Relaxed structures from a DFT study of these cases:
- perovskite SrTiO3 with 1 Ba for Sr in 4 formula units; stress-free
- perovskite BaTiO3; stress-free

They can include metastable forms, forms that only their symmetry keeps from distorting, and reference structures, such as a clean host or a free molecule. Many lattices were held, and may come from another functional. Learned potentials proposed many of the starting structures, and made any amorphous part.

A crystal, started in the perovskite structure (BaSr3Ti4O12), relaxed in PBEsol with the lattice free:
{"group": "Pm", "cell": {"a": 5.551, "b": 5.542, "c": 7.82, "beta": 90.08}, "sites": [["Ba", "1b", 0.9957, 0.5, 0.5013], ["O", "1a", 0.0039, 0, 0.4977], ["O", "1a", 0.0107, 0, 0.9984], ["O", "1b", 0.5041, 0.5, 0.9984], ["O", "1b", 0.5056, 0.5, 0.4977], ["O", "2c", 0.2578, 0.2486, 0.2457], ["O", "2c", 0.2583, 0.2481, 0.7505], ["O", "2c", 0.7543, 0.2481, 0.7538], ["O", "2c", 0.7546, 0.2483, 0.2424], ["Sr", "1a", 0.4898, 0, 0.5031], ["Sr", "1a", 0.4905, 0, 0.0024], ["Sr", "1b", 0.9908, 0.5, 0.0024], ["Ti", "1a", 0.9875, 0, 0.2511], ["Ti", "1a", 0.988, 0, 0.756], ["Ti", "1b", 0.4882, 0.5, 0.2514], ["Ti", "1b", 0.4886, 0.5, 0.756]]}

A crystal, started in the perovskite structure (BaSr3Ti4O12), relaxed in r2SCAN+rVV10 with the lattice free:
{"group": "Pm", "cell": {"a": 5.558, "b": 5.551, "c": 7.835, "beta": 90.06}, "sites": [["Ba", "1b", 0.9964, 0.5, 0.5011], ["O", "1a", 0.0042, 0, 0.4978], ["O", "1a", 0.0077, 0, 0.9985], ["O", "1b", 0.5037, 0.5, 0.4978], ["O", "1b", 0.5047, 0.5, 0.9985], ["O", "2c", 0.2572, 0.2489, 0.2449], ["O", "2c", 0.2575, 0.2485, 0.7521], ["O", "2c", 0.7533, 0.2474, 0.7537], ["O", "2c", 0.7536, 0.2476, 0.2433], ["Sr", "1a", 0.492, 0, 0.5024], ["Sr", "1a", 0.4926, 0, 0.0018], ["Sr", "1b", 0.9927, 0.5, 0.0019], ["Ti", "1a", 0.9885, 0, 0.2506], ["Ti", "1a", 0.9889, 0, 0.7558], ["Ti", "1b", 0.4891, 0.5, 0.2507], ["Ti", "1b", 0.4895, 0.5, 0.7558]]}

A crystal, started in the perovskite structure (BaSr3Ti4O12), relaxed in LDA with the lattice free:
{"group": "Pmm2", "cell": {"a": 5.488, "b": 7.75, "c": 5.491}, "sites": [["Ba", "1a", 0, 0, 0.9975], ["O", "1a", 0, 0, 0.5066], ["O", "1b", 0, 0.5, 0.4959], ["O", "1c", 0.5, 0, 0.9965], ["O", "1d", 0.5, 0.5, 0.0119], ["O", "4i", 0.2511, 0.2578, 0.7521], ["O", "4i", 0.2526, 0.2505, 0.2558], ["Sr", "1b", 0, 0.5, 0.9946], ["Sr", "1c", 0.5, 0, 0.4936], ["Sr", "1d", 0.5, 0.5, 0.4939], ["Ti", "2g", 0, 0.2522, 0.493], ["Ti", "2h", 0.5, 0.2525, 0.9927]]}
